Relaxed point defects in RbTbS2 (R-3m)

Each is one defect in a periodic cell, named by the atoms that it adds and removes. Nearby atoms may have rearranged, and its site needn't be the most stable one. Unless it was free, the lattice is the bulk crystal's, which may come from another functional.

S in place of one Tb atom (Rb12S25Tb11, charge +1), loosely relaxed in r2SCAN:
48
Lattice="-8.1584 2.3551 -7.6585 -2.0396 -8.2429 -7.6585 -10.198 1.1776 7.6585" pbc="T T T"
Tb -10.214 -3.54 -11.547
S -10.216 -5.899 -10.067
S -6.161 -5.889 -10.026
S -8.18 -2.391 -10.026
S -12.21 -2.334 -10.026
Rb -16.366 -4.69 -7.722
Rb -12.285 -4.711 -7.747
Rb -8.142 -4.7 -7.74
Rb -14.282 -1.181 -7.656
Rb -10.206 -1.184 -7.686
Rb -4.106 -4.697 -7.635
Rb -6.12 -1.208 -7.635
S -4.155 -7.057 -5.322
S -18.378 -3.545 -5.335
S -14.279 -3.544 -5.327
S -6.127 -3.538 -5.305
S -8.189 -0.07 -5.322
S -12.291 -0.03 -5.309
S -8.514 -6.853 -5.19
S -10.192 -3.947 -5.189
S -10.171 -5.873 -4.217
Tb -16.352 -2.376 -3.877
Tb -4.033 -2.327 -3.876
Tb -10.239 1.153 -3.88
Tb -6.133 1.167 -3.888
Tb -14.285 -5.811 -3.747
Tb -6.102 -5.806 -3.746
Tb -12.322 -2.407 -3.745
Tb -8.079 -2.382 -3.746
Tb -14.365 1.131 -3.745
S -8.104 -4.679 -2.355
S -10.214 -1.209 -2.407
S -6.087 -1.164 -2.367
S -2.023 -1.169 -2.374
S -12.272 2.356 -2.406
S -12.342 -4.658 -2.313
S -14.313 -1.198 -2.349
S -16.323 2.24 -2.313
Rb -12.215 -7.053 -0.053
Rb -10.206 -3.586 -0.063
Rb -8.182 -0.043 -0.088
Rb -12.214 0.014 -0.045
Rb -4.088 -0.003 -0.027
S -8.168 -2.352 2.332
S -12.19 -2.306 2.331
S -14.211 1.196 2.33
S -9.86 1.373 2.473
Tb -10.134 -1.223 3.911

S in place of one Tb atom (Rb12S25Tb11, charge -1), loosely relaxed in r2SCAN:
48
Lattice="-8.1584 2.3551 -7.6585 -2.0396 -8.2429 -7.6585 -10.198 1.1776 7.6585" pbc="T T T"
Tb -10.218 -3.552 -11.514
S -10.207 -5.895 -10.026
S -6.143 -5.9 -9.998
S -8.191 -2.461 -9.979
S -12.2 -2.342 -9.996
Rb -16.39 -4.671 -7.731
Rb -10.196 -1.014 -7.677
Rb -12.174 -4.706 -7.626
Rb -8.245 -4.731 -7.605
Rb -4.127 -4.699 -7.617
Rb -6.154 -1.287 -7.58
Rb -14.203 -1.139 -7.611
S -10.181 -3.176 -5.418
S -8.376 -7.171 -5.302
S -4.159 -7.046 -5.287
S -14.284 -3.563 -5.329
S -6.127 -3.562 -5.275
S -18.366 -3.525 -5.316
S -12.307 0.071 -5.258
S -8.156 0.055 -5.299
S -10.24 -6.108 -5.14
Tb -6.127 1.17 -3.86
Tb -16.319 -2.396 -3.83
Tb -12.209 -2.404 -3.819
Tb -8.192 -2.386 -3.802
Tb -4.055 -2.334 -3.848
Tb -10.238 1.185 -3.837
Tb -14.245 -5.809 -3.737
Tb -6.15 -5.793 -3.676
Tb -14.362 1.087 -3.668
S -2.033 -1.156 -2.375
S -6.067 -1.139 -2.379
S -12.394 -4.615 -2.298
S -8 -4.578 -2.252
S -14.304 -1.243 -2.318
S -10.22 -1.146 -2.332
S -12.259 2.377 -2.325
S -16.35 2.099 -2.208
Rb -12.193 -7.007 -0.071
Rb -10.21 -3.577 -0.077
Rb -8.148 -0.098 -0.105
Rb -12.26 -0.014 -0.024
Rb -4.086 0.017 -0.006
S -10.039 1.017 2.321
S -14.227 1.19 2.344
S -8.17 -2.401 2.377
S -12.208 -2.349 2.361
Tb -10.132 -1.28 3.97

S in place of one Tb atom (Rb12S25Tb11, charge -3), loosely relaxed in r2SCAN:
48
Lattice="-8.1584 2.3551 -7.6585 -2.0396 -8.2429 -7.6585 -10.198 1.1776 7.6585" pbc="T T T"
Tb -10.165 -3.496 -11.477
S -10.148 -5.86 -9.975
S -6.095 -5.863 -10.024
S -8.119 -2.355 -10.024
S -12.153 -2.333 -9.975
Rb -16.293 -4.682 -7.698
Rb -10.112 -1.055 -7.662
Rb -12.132 -4.688 -7.593
Rb -8.173 -4.723 -7.554
Rb -4.217 -4.668 -7.58
Rb -6.152 -1.324 -7.577
Rb -14.138 -1.097 -7.61
S -7.901 -7.14 -5.384
S -10.132 -3.276 -5.384
S -4.003 -7.049 -5.275
S -18.324 -3.514 -5.319
S -14.221 -3.536 -5.346
S -12.17 0.035 -5.255
S -8.105 0.055 -5.276
S -6.099 -3.523 -5.23
S -11.492 -6.647 -4.386
Tb -16.294 -2.349 -3.852
Tb -6.178 -5.884 -3.769
Tb -14.084 -5.849 -3.821
Tb -12.152 -2.405 -3.815
Tb -8.183 -2.411 -3.767
Tb -4.034 -2.335 -3.814
Tb -10.153 1.202 -3.816
Tb -6.069 1.186 -3.819
Tb -14.272 1.273 -3.817
S -14.308 -1.197 -2.47
S -1.991 -1.151 -2.368
S -10.163 -1.124 -2.288
S -6.052 -1.119 -2.319
S -12.17 2.358 -2.287
S -7.939 -4.586 -2.211
S -12.443 -4.453 -2.117
S -16.193 2.037 -2.116
Rb -12.549 -0.174 -0.21
Rb -12.107 -6.993 -0.089
Rb -10.16 -3.524 -0.038
Rb -3.928 0.01 -0.002
Rb -8.085 0.076 0.066
S -10.741 0.863 1.832
S -8.132 -2.311 2.318
S -12.237 -2.376 2.368
S -14.293 1.183 2.371
Tb -10.07 -1.037 3.839

S in place of one Tb atom (Rb12S25Tb11, charge -5), relaxed in r2SCAN:
48
Lattice="-8.1584 2.3551 -7.6585 -2.0396 -8.2429 -7.6585 -10.198 1.1776 7.6585" pbc="T T T"
Tb -10.144 -3.455 -11.471
S -10.225 -5.852 -9.953
S -6.205 -5.86 -9.994
S -8.155 -2.365 -10.005
S -12.115 -2.269 -9.948
Rb -16.314 -4.702 -7.678
Rb -10.076 -1.014 -7.68
Rb -4.241 -4.754 -7.609
Rb -12.183 -4.668 -7.552
Rb -14.165 -1.077 -7.594
Rb -8.262 -4.727 -7.524
Rb -6.22 -1.539 -7.507
S -7.367 -7.04 -5.644
S -10.176 -3.234 -5.38
S -3.891 -7.07 -5.259
S -18.356 -3.529 -5.31
S -14.305 -3.463 -5.347
S -12.237 0.064 -5.252
S -6.088 -3.508 -5.164
S -8.169 0.042 -5.236
Tb -14.285 -5.826 -3.899
Tb -14.475 1.547 -3.887
Tb -6.087 -5.863 -3.769
Tb -12.24 -2.375 -3.822
Tb -16.346 -2.288 -3.82
Tb -4.012 -2.304 -3.825
Tb -10.236 1.208 -3.809
Tb -6.155 1.198 -3.777
Tb -8.221 -2.421 -3.736
S -14.338 -1.195 -2.453
S -1.945 -1.114 -2.421
S -12.479 -4.583 -2.277
S -10.223 -1.134 -2.267
S -6.089 -1.122 -2.29
S -12.22 2.413 -2.297
S -7.939 -4.591 -2.199
S -16.285 1.848 -1.8
Rb -12.611 -0.085 -0.165
Rb -12.126 -7.005 -0.07
Rb -10.238 -3.57 -0.069
Rb -3.784 -0.125 -0.127
Rb -8.179 0.108 0.12
S -10.923 1.155 1.953
S -12.279 -2.356 2.323
S -8.185 -2.435 2.271
S -14.462 1.187 2.377
S -8.111 0.947 3.136
Tb -9.922 -0.78 3.748

S in place of one Tb atom (Rb12S25Tb11, charge -2, atomic moments summing to 0.7 μB), loosely relaxed in r2SCAN:
48
Lattice="-8.1584 2.3551 -7.6585 -2.0396 -8.2429 -7.6585 -10.198 1.1776 7.6585" pbc="T T T"
Tb -10.172 -3.514 -11.495
S -10.153 -5.864 -9.992
S -6.106 -5.864 -10.013
S -8.129 -2.361 -10.012
S -12.16 -2.333 -10.017
Rb -16.296 -4.662 -7.709
Rb -12.155 -4.623 -7.658
Rb -10.133 -1.082 -7.658
Rb -8.195 -4.734 -7.558
Rb -4.172 -4.667 -7.599
Rb -6.124 -1.285 -7.598
Rb -14.149 -1.106 -7.634
S -7.947 -7.152 -5.38
S -10.166 -3.311 -5.381
S -4.014 -7.048 -5.293
S -18.316 -3.51 -5.322
S -14.238 -3.546 -5.326
S -6.103 -3.527 -5.279
S -12.179 0.032 -5.271
S -8.109 0.043 -5.293
S -11.464 -6.622 -4.017
Tb -12.152 -2.374 -3.853
Tb -16.282 -2.338 -3.851
Tb -14.249 1.257 -3.852
Tb -14.208 -5.861 -3.776
Tb -6.191 -5.881 -3.795
Tb -8.187 -2.426 -3.796
Tb -4.062 -2.348 -3.831
Tb -10.148 1.204 -3.826
Tb -6.088 1.189 -3.838
S -14.277 -1.181 -2.427
S -2.039 -1.179 -2.36
S -6.058 -1.125 -2.36
S -10.165 -1.134 -2.31
S -12.181 2.358 -2.31
S -7.95 -4.593 -2.236
S -12.42 -4.522 -2.176
S -16.242 2.097 -2.174
Rb -10.145 -3.542 -0.052
Rb -12.403 -0.097 -0.137
Rb -12.156 -7.021 -0.042
Rb -8.039 0.025 0
Rb -3.961 0.006 0.001
S -10.482 1.011 1.971
S -8.148 -2.319 2.332
S -12.213 -2.357 2.354
S -14.265 1.197 2.355
Tb -10.137 -1.134 3.883

S in place of one Tb atom (Rb12S25Tb11, charge -4, atomic moments summing to 0.7 μB), loosely relaxed in r2SCAN:
48
Lattice="-8.1584 2.3551 -7.6585 -2.0396 -8.2429 -7.6585 -10.198 1.1776 7.6585" pbc="T T T"
Tb -10.17 -3.471 -11.492
S -10.214 -5.85 -9.977
S -6.171 -5.847 -10.031
S -12.155 -2.298 -9.989
S -8.164 -2.345 -10.044
Rb -16.343 -4.681 -7.716
Rb -10.109 -1.031 -7.689
Rb -8.217 -4.691 -7.595
Rb -4.204 -4.707 -7.637
Rb -12.207 -4.648 -7.602
Rb -6.199 -1.52 -7.485
S -7.618 -7.091 -5.628
S -14.302 -3.465 -5.372
S -10.166 -3.271 -5.402
S -3.971 -7.05 -5.287
S -18.357 -3.51 -5.334
S -8.155 0.05 -5.267
S -12.225 0.056 -5.267
S -6.102 -3.538 -5.194
Tb -14.23 -5.823 -3.911
Tb -14.424 1.418 -3.851
Tb -6.166 -5.889 -3.803
Tb -12.206 -2.384 -3.845
Tb -8.222 -2.413 -3.757
Tb -16.332 -2.298 -3.844
Tb -4.035 -2.318 -3.824
Tb -10.219 1.208 -3.826
Tb -6.138 1.205 -3.808
S -14.313 -1.164 -2.465
S -1.969 -1.117 -2.421
S -12.468 -4.572 -2.286
S -10.205 -1.121 -2.287
S -6.089 -1.107 -2.322
S -12.237 2.386 -2.314
S -7.94 -4.578 -2.218
S -16.338 1.799 -1.831
Rb -12.157 -6.984 -0.078
Rb -10.221 -3.547 -0.088
Rb -12.52 -0.082 -0.131
Rb -3.829 -0.064 -0.107
Rb -6.004 -3.414 0.034
Rb -8.151 0.176 0.202
S -10.715 1.13 1.998
S -8.172 -2.388 2.265
S -12.264 -2.349 2.327
S -14.4 1.191 2.354
Tb -10.01 -0.906 3.769
S -8.107 0.975 3.777

Rb in place of one S atom (Rb13S23Tb12, charge +1), relaxed in r2SCAN:
48
Lattice="-8.1584 2.3551 -7.6585 -2.0396 -8.2429 -7.6585 -10.198 1.1776 7.6585" pbc="T T T"
S -12.123 -4.769 -12.857
Tb -10.172 -3.158 -11.779
S -6.181 -5.934 -10.024
S -12.141 -2.405 -10.039
S -8.24 -2.387 -10.03
Rb -10.314 -5.926 -9.81
Rb -16.312 -4.677 -7.715
Rb -4.098 -4.736 -7.694
Rb -10.165 -1.173 -7.694
Rb -6.152 -1.182 -7.692
Rb -12.466 -4.573 -7.456
Rb -7.96 -4.595 -7.475
S -12.443 -0.119 -5.46
S -8.144 -7.08 -5.347
S -18.434 -3.58 -5.259
S -14.346 -3.531 -5.252
S -10.204 -3.516 -5.35
S -6.067 -3.507 -5.275
S -8.151 0.128 -5.191
Tb -10.549 0.977 -4.152
Tb -5.786 1.016 -4.104
Tb -10.166 -5.868 -3.851
Tb -14.216 -5.894 -3.808
Tb -6.105 -5.891 -3.835
Tb -16.348 -2.375 -3.771
Tb -12.282 -2.411 -3.802
Tb -8.153 -2.344 -3.834
Tb -4.048 -2.336 -3.8
Tb -14.344 1.17 -3.805
S -8.122 -4.69 -2.379
S -10.179 -1.107 -2.431
S -6.114 -1.082 -2.384
S -12.169 2.34 -2.424
S -12.218 -4.709 -2.316
S -14.299 -1.186 -2.31
S -2.015 -1.163 -2.339
S -16.311 2.376 -2.318
Rb -6.182 -3.574 -0.078
Rb -10.16 -3.543 -0.059
Rb -12.154 0.052 -0.127
Rb -4.065 0.029 -0.038
Rb -8.152 -0.265 0.195
S -12.211 -2.175 2.189
S -14.109 1.111 2.199
S -10.165 1.196 2.346
S -8.187 -2.414 2.408
Tb -10.172 -1.118 3.847
Rb -10.199 1.178 7.649

Rb in place of one S atom (Rb13S23Tb12, charge +3), loosely relaxed in r2SCAN:
48
Lattice="-8.1584 2.3551 -7.6585 -2.0396 -8.2429 -7.6585 -10.198 1.1776 7.6585" pbc="T T T"
Rb -10.193 -5.885 -15.287
S -12.131 -4.766 -12.828
Tb -10.178 -3.151 -11.782
S -6.242 -5.96 -9.995
S -12.126 -2.419 -10.017
S -8.283 -2.426 -9.997
Rb -10.226 -5.883 -9.821
Rb -16.305 -4.687 -7.682
Rb -4.111 -4.73 -7.659
Rb -10.175 -1.17 -7.652
Rb -6.153 -1.196 -7.657
Rb -12.441 -4.582 -7.423
Rb -7.978 -4.609 -7.427
S -12.451 -0.124 -5.416
S -8.137 -7.08 -5.276
S -10.201 -3.506 -5.278
S -18.45 -3.586 -5.187
S -14.353 -3.548 -5.207
S -6.061 -3.5 -5.215
S -8.155 0.119 -5.169
Tb -10.552 0.972 -4.142
Tb -5.785 1.005 -4.116
Tb -14.197 -5.898 -3.757
Tb -10.156 -5.862 -3.804
Tb -6.092 -5.899 -3.795
Tb -12.304 -2.419 -3.767
Tb -8.154 -2.328 -3.794
Tb -14.364 1.153 -3.767
Tb -16.367 -2.383 -3.744
Tb -4.062 -2.344 -3.743
S -10.184 -1.062 -2.39
S -6.118 -1.052 -2.357
S -12.127 2.31 -2.388
S -12.219 -4.71 -2.301
S -8.129 -4.695 -2.348
S -14.31 -1.195 -2.305
S -2.027 -1.169 -2.301
S -16.308 2.371 -2.303
Rb -12.18 0.036 -0.09
Rb -6.193 -3.576 -0.038
Rb -10.17 -3.532 -0.025
Rb -4.062 0.015 0.008
Rb -8.148 -0.234 0.23
S -12.224 -2.145 2.254
S -14.093 1.088 2.259
S -10.16 1.2 2.382
S -8.209 -2.41 2.451
Tb -10.168 -1.101 3.901

Rb in place of one S atom (Rb13S23Tb12, charge +2, atomic moments summing to 0.6 μB), relaxed in r2SCAN:
48
Lattice="-8.1584 2.3551 -7.6585 -2.0396 -8.2429 -7.6585 -10.198 1.1776 7.6585" pbc="T T T"
S -12.126 -4.769 -12.871
Tb -10.174 -3.17 -11.791
S -6.194 -5.945 -10.032
S -12.134 -2.411 -10.048
S -8.253 -2.393 -10.039
Rb -10.325 -5.933 -9.791
Rb -16.308 -4.681 -7.714
Rb -4.098 -4.731 -7.691
Rb -10.17 -1.176 -7.692
Rb -6.147 -1.184 -7.692
Rb -12.46 -4.565 -7.455
Rb -7.969 -4.602 -7.489
S -12.449 -0.12 -5.454
S -8.139 -7.074 -5.326
S -10.197 -3.514 -5.329
S -6.07 -3.505 -5.265
S -18.431 -3.574 -5.245
S -14.344 -3.537 -5.243
S -8.15 0.125 -5.208
Tb -10.543 0.977 -4.176
Tb -5.796 1.023 -4.119
Tb -14.202 -5.899 -3.8
Tb -10.168 -5.87 -3.849
Tb -6.092 -5.898 -3.835
Tb -16.351 -2.376 -3.774
Tb -12.283 -2.41 -3.802
Tb -8.155 -2.33 -3.833
Tb -4.056 -2.342 -3.791
Tb -14.351 1.166 -3.803
S -8.126 -4.694 -2.391
S -10.182 -1.081 -2.426
S -6.115 -1.07 -2.393
S -12.146 2.322 -2.426
S -12.216 -4.706 -2.33
S -14.296 -1.188 -2.328
S -2.024 -1.17 -2.336
S -16.304 2.375 -2.329
Rb -6.186 -3.575 -0.079
Rb -10.163 -3.537 -0.06
Rb -12.168 0.044 -0.12
Rb -12.228 -7.06 -0.011
Rb -4.068 0.025 -0.036
Rb -8.141 -0.26 0.198
S -12.211 -2.167 2.214
S -14.106 1.107 2.221
S -10.161 1.201 2.333
S -8.196 -2.412 2.413
Tb -10.166 -1.102 3.855

Rb in place of one Tb atom (Rb13S24Tb11, charge -2), relaxed in r2SCAN:
48
Lattice="-8.1584 2.3551 -7.6585 -2.0396 -8.2429 -7.6585 -10.198 1.1776 7.6585" pbc="T T T"
Tb -10.196 -3.543 -11.491
S -10.197 -5.894 -9.988
S -6.164 -5.873 -10.024
S -8.169 -2.406 -10.03
S -12.179 -2.349 -10.006
Rb -16.337 -4.71 -7.712
Rb -10.15 -1.062 -7.701
Rb -12.215 -4.712 -7.612
Rb -8.196 -4.735 -7.606
Rb -4.203 -4.69 -7.619
Rb -6.161 -1.298 -7.623
Rb -14.14 -1.101 -7.611
S -7.877 -7.205 -5.424
S -14.289 -3.527 -5.35
S -10.176 -3.228 -5.425
S -4.032 -7.082 -5.298
S -18.352 -3.53 -5.335
S -6.124 -3.536 -5.274
S -12.211 0.017 -5.268
S -8.143 0.046 -5.294
Tb -14.27 -5.881 -3.859
Rb -10.194 -5.889 -3.833
Tb -6.126 -5.9 -3.804
Tb -16.318 -2.361 -3.848
Tb -12.223 -2.373 -3.833
Tb -8.174 -2.362 -3.804
Tb -4.077 -2.354 -3.832
Tb -14.287 1.194 -3.831
Tb -10.192 1.18 -3.816
Tb -6.117 1.184 -3.833
S -14.3 -1.196 -2.398
S -2.03 -1.178 -2.389
S -10.194 -1.159 -2.312
S -6.087 -1.132 -2.348
S -12.22 2.345 -2.313
S -12.514 -4.574 -2.243
S -7.882 -4.556 -2.214
S -16.334 2.048 -2.24
Rb -12.195 -7.043 -0.058
Rb -10.206 -3.553 -0.056
Rb -12.371 -0.08 -0.054
Rb -3.952 -0.022 -0.046
Rb -8.147 0.017 0.05
S -10.471 1.021 2.209
S -12.267 -2.403 2.343
S -8.158 -2.377 2.306
S -14.332 1.17 2.337
Tb -10.178 -1.175 3.798

Rb in place of one Tb atom (Rb13S24Tb11, charge -1, atomic moments summing to 0.6 μB), relaxed in r2SCAN:
48
Lattice="-8.1584 2.3551 -7.6585 -2.0396 -8.2429 -7.6585 -10.198 1.1776 7.6585" pbc="T T T"
Tb -10.186 -3.548 -11.491
S -10.197 -5.889 -9.985
S -6.161 -5.874 -10.021
S -8.163 -2.403 -10.02
S -12.179 -2.349 -10.005
Rb -16.327 -4.713 -7.699
Rb -10.151 -1.072 -7.713
Rb -12.224 -4.71 -7.624
Rb -8.189 -4.731 -7.618
Rb -4.194 -4.696 -7.612
Rb -6.161 -1.286 -7.611
Rb -14.155 -1.109 -7.612
S -7.884 -7.211 -5.4
S -10.184 -3.225 -5.397
S -4.033 -7.082 -5.301
S -18.353 -3.534 -5.338
S -14.286 -3.524 -5.342
S -6.126 -3.54 -5.276
S -12.197 0.019 -5.29
S -8.148 0.044 -5.303
Tb -14.305 -5.88 -3.86
Tb -16.329 -2.365 -3.857
Rb -10.196 -5.889 -3.833
Tb -6.088 -5.899 -3.805
Tb -4.076 -2.356 -3.832
Tb -12.244 -2.343 -3.831
Tb -8.149 -2.325 -3.804
Tb -14.265 1.163 -3.833
Tb -10.183 1.183 -3.808
Tb -6.125 1.192 -3.832
S -14.314 -1.2 -2.377
S -2.028 -1.173 -2.387
S -12.508 -4.568 -2.267
S -10.198 -1.165 -2.322
S -6.08 -1.134 -2.345
S -16.327 2.045 -2.269
S -12.223 2.344 -2.321
S -7.891 -4.558 -2.243
Rb -12.356 -0.072 -0.053
Rb -3.961 -0.018 -0.054
Rb -12.201 -7.047 -0.047
Rb -10.202 -3.545 -0.04
Rb -8.151 0.01 0.034
S -10.461 1.023 2.237
S -12.274 -2.402 2.338
S -8.154 -2.37 2.317
S -14.333 1.168 2.339
Tb -10.206 -1.211 3.798

Tb in place of one S atom (Rb12S23Tb13, charge +1, atomic moments summing to 1.6 μB), loosely relaxed in r2SCAN:
48
Lattice="-8.1584 2.3551 -7.6585 -2.0396 -8.2429 -7.6585 -10.198 1.1776 7.6585" pbc="T T T"
Tb -10.469 -3.266 -11.817
S -6.27 -5.919 -10.034
S -8.262 -2.468 -10.035
S -12.25 -2.367 -10.022
Tb -8.961 -5.171 -9.944
Rb -4.15 -4.695 -7.687
Rb -10.26 -1.242 -7.657
Rb -6.14 -1.246 -7.687
Rb -16.355 -4.703 -7.627
Rb -12.312 -4.717 -7.587
Rb -14.281 -1.179 -7.626
Rb -8.207 2.328 -7.621
Rb -7.969 -4.6 -7.156
S -4.223 -7.08 -5.356
S -8.242 -0.116 -5.355
S -14.305 -3.538 -5.271
S -12.256 -0.01 -5.277
S -8.204 -7.09 -5.237
S -10.243 -3.559 -5.236
S -6.06 -3.501 -5.174
S -18.521 -3.627 -5.077
Tb -6.022 0.811 -4.156
Tb -10.231 1.159 -3.858
Tb -14.296 -5.893 -3.794
Tb -10.241 -5.913 -3.752
Tb -6.182 -5.91 -3.763
Tb -12.25 -2.361 -3.788
Tb -8.208 -2.397 -3.763
Tb -16.279 -2.333 -3.829
Tb -4.055 -2.339 -3.766
Tb -14.288 1.172 -3.789
S -6.135 -1.183 -2.362
S -12.28 -4.712 -2.301
S -8.182 -4.723 -2.282
S -14.303 -1.192 -2.328
S -10.196 -1.167 -2.342
S -2.041 -1.178 -2.306
S -16.34 2.319 -2.3
S -12.227 2.351 -2.342
Rb -12.153 0.05 -0.068
Rb -10.212 -3.568 0.032
Rb -4.167 -0.021 0
Rb -8.203 -0.057 0.071
S -12.231 -2.164 2.231
S -14.109 1.089 2.231
S -8.177 -2.375 2.387
S -10.209 1.173 2.436
Tb -10.213 -1.189 3.864

Tb in place of one S atom (Rb12S23Tb13, charge +3, atomic moments summing to 1.3 μB), loosely relaxed in r2SCAN:
48
Lattice="-8.1584 2.3551 -7.6585 -2.0396 -8.2429 -7.6585 -10.198 1.1776 7.6585" pbc="T T T"
S -12.009 -4.844 -12.669
Tb -9.904 -3.184 -11.85
S -12.096 -2.471 -10.051
Tb -11.687 -5.045 -10.006
S -8.175 -2.342 -10.013
S -6.163 -5.922 -9.937
Rb -14.347 -1.244 -7.676
Rb -10.147 -1.244 -7.677
Rb -16.26 -4.729 -7.643
Rb -8.13 -4.688 -7.61
Rb -4.061 -4.748 -7.635
Rb -12.391 -4.568 -7.111
S -12.411 -0.179 -5.415
S -8.134 -7.104 -5.3
S -18.272 -3.572 -5.301
S -6.053 -3.547 -5.285
S -8.06 -0.062 -5.311
S -10.171 -3.537 -5.224
S -14.337 -3.553 -5.145
Tb -10.333 0.74 -4.204
Tb -6.235 -5.837 -3.933
Tb -5.997 1.121 -3.863
Tb -10.175 -5.901 -3.77
Tb -8.105 -2.379 -3.799
Tb -4.034 -2.298 -3.814
Tb -14.334 1.105 -3.842
Tb -14.265 -5.915 -3.693
Tb -16.3 -2.364 -3.731
Tb -12.274 -2.444 -3.707
S -8.091 -4.752 -2.352
S -10.169 -1.176 -2.366
S -12.075 2.296 -2.402
S -12.203 -4.753 -2.265
S -14.253 -1.17 -2.292
S -6.073 -1.173 -2.342
S -2.025 -1.217 -2.286
S -16.244 2.345 -2.316
Rb -10.107 -3.52 -0.037
Rb -16.266 -0.026 0.007
Rb -4.04 -0.02 0.027
Rb -12.192 0.084 -0.025
Rb -18.297 3.486 0.032
Rb -8.135 -0.061 0.052
S -12.186 -2.125 2.232
S -8.175 -2.38 2.402
S -14.236 1.192 2.389
S -10.172 1.208 2.417
Tb -10.129 -1.086 3.884

Tb in place of one S atom (Rb12S23Tb13, charge +5), relaxed in r2SCAN:
48
Lattice="-8.1584 2.3551 -7.6585 -2.0396 -8.2429 -7.6585 -10.198 1.1776 7.6585" pbc="T T T"
S -12.042 -4.821 -12.743
Tb -10.127 -2.849 -11.678
Tb -10.279 -5.903 -11.293
S -6.124 -5.939 -9.974
S -12.141 -2.408 -10.035
S -8.209 -2.326 -9.985
Rb -16.296 -4.709 -7.683
Rb -4.079 -4.7 -7.648
Rb -10.19 -1.158 -7.648
Rb -6.119 -1.18 -7.646
Rb -8.07 -4.657 -7.529
Rb -12.342 -4.624 -7.52
S -12.589 -0.206 -5.472
S -8.111 -7.076 -5.293
S -10.184 -3.484 -5.289
S -14.373 -3.577 -5.243
S -6.096 -3.514 -5.231
S -18.581 -3.657 -4.978
S -8.16 0.242 -5.05
Tb -10.83 0.805 -4.092
Tb -5.511 0.901 -3.995
Tb -14.12 -5.908 -3.775
Tb -10.154 -5.863 -3.848
Tb -6.172 -5.87 -3.793
Tb -12.331 -2.495 -3.803
Tb -8.172 -2.41 -3.784
Tb -14.439 1.17 -3.808
Tb -4.076 -2.352 -3.748
Tb -16.27 -2.328 -3.706
S -8.144 -4.704 -2.353
S -10.219 -1.121 -2.417
S -6.11 -1.086 -2.365
S -12.179 2.316 -2.424
S -12.189 -4.725 -2.306
S -14.287 -1.179 -2.315
S -2.037 -1.175 -2.314
S -16.298 2.404 -2.306
Rb -6.256 -3.614 -0.06
Rb -12.13 0.076 -0.138
Rb -10.186 -3.519 -0.026
Rb -4.058 -0.003 0.013
Rb -8.143 -0.127 0.133
S -12.213 -2.019 2.215
S -13.996 1.038 2.224
S -10.127 1.226 2.349
S -8.244 -2.412 2.416
Tb -10.133 -1.018 3.882
Rb -10.183 1.18 7.598

Tb in place of one S atom (Rb12S23Tb13, charge -1, atomic moments summing to 1.6 μB), loosely relaxed in r2SCAN:
48
Lattice="-8.1584 2.3551 -7.6585 -2.0396 -8.2429 -7.6585 -10.198 1.1776 7.6585" pbc="T T T"
S -12.101 -4.803 -12.815
Tb -9.975 -3.265 -11.799
S -12.114 -2.403 -10.102
S -6.164 -5.885 -9.985
S -8.122 -2.299 -10.047
Tb -11.497 -5.143 -9.941
Rb -16.249 -4.761 -7.679
Rb -4.075 -4.759 -7.652
Rb -10.166 -1.284 -7.72
Rb -8.144 -4.678 -7.647
Rb -12.436 -4.548 -7.21
S -12.351 -0.169 -5.482
S -18.22 -3.519 -5.389
S -8.091 -0.148 -5.415
S -8.132 -7.086 -5.332
S -10.18 -3.557 -5.266
S -6.079 -3.552 -5.329
S -14.331 -3.524 -5.183
Tb -10.279 0.842 -4.14
Tb -6.09 -5.897 -3.868
Tb -8.098 -2.4 -3.852
Tb -4.061 -2.355 -3.85
Tb -14.221 1.163 -3.862
Tb -14.331 -5.919 -3.761
Tb -10.158 -5.915 -3.826
Tb -12.241 -2.407 -3.767
Tb -16.293 -2.324 -3.797
Tb -6.17 1.198 -3.843
S -12.127 2.299 -2.465
S -8.1 -4.768 -2.367
S -10.153 -1.223 -2.384
S -12.215 -4.743 -2.306
S -14.229 -1.175 -2.306
S -6.101 -1.184 -2.348
S -2.015 -1.196 -2.331
S -16.252 2.337 -2.333
Rb -6.174 -3.585 -0.058
Rb -12.145 0.115 -0.067
Rb -10.117 -3.517 -0.046
Rb -16.239 -0.036 -0.016
Rb -8.144 -0.018 0.003
Rb -4.053 0.001 -0.004
Rb -18.305 3.48 0.017
S -12.187 -2.159 2.168
S -14.273 1.192 2.342
S -8.135 -2.354 2.356
S -10.206 1.213 2.403
Tb -10.134 -1.115 3.821

Tb in place of one S atom (Rb12S23Tb13, charge -3), loosely relaxed in r2SCAN:
48
Lattice="-8.1584 2.3551 -7.6585 -2.0396 -8.2429 -7.6585 -10.198 1.1776 7.6585" pbc="T T T"
Tb -10.182 -3.681 -11.509
S -6.082 -5.876 -9.995
S -12.261 -2.317 -10.05
S -8.13 -2.323 -9.994
Tb -10.176 -5.869 -9.614
Rb -16.312 -4.72 -7.694
Rb -10.222 -1.237 -7.715
Rb -12.432 -4.583 -7.566
Rb -7.942 -4.576 -7.548
S -4.159 -7.035 -5.468
S -18.285 -3.491 -5.47
S -8.17 -0.081 -5.463
S -12.253 -0.006 -5.378
S -8.167 -7.069 -5.33
S -14.313 -3.521 -5.291
S -10.208 -3.533 -5.33
S -6.077 -3.508 -5.309
Tb -10.195 -5.884 -3.853
Tb -6.057 -5.908 -3.854
Tb -8.147 -2.29 -3.852
Tb -10.127 1.222 -3.926
Tb -6.234 1.267 -3.857
Tb -14.324 -5.886 -3.84
Tb -16.389 -2.394 -3.819
Tb -4.076 -2.353 -3.842
Tb -12.222 -2.325 -3.843
Tb -14.246 1.179 -3.843
S -12.23 -4.707 -2.368
S -8.151 -4.704 -2.379
S -14.257 -1.163 -2.355
S -10.208 -1.193 -2.374
S -6.097 -1.213 -2.392
S -16.311 2.366 -2.368
S -12.254 2.359 -2.376
S -2.044 -1.178 -2.348
Rb -4.147 0.017 -0.057
Rb -14.231 -3.5 -0.018
Rb -10.207 -3.523 -0.036
Rb -6.149 -3.546 -0.027
Rb -16.266 0.028 -0.019
Rb -12.18 0.036 -0.033
Rb -0.011 -0.005 -0.004
Rb -8.153 -0.227 0.089
S -12.215 -2.365 2.31
S -14.275 1.203 2.309
S -10.197 1.181 2.348
S -8.167 -2.388 2.366
Tb -10.221 -1.218 3.819
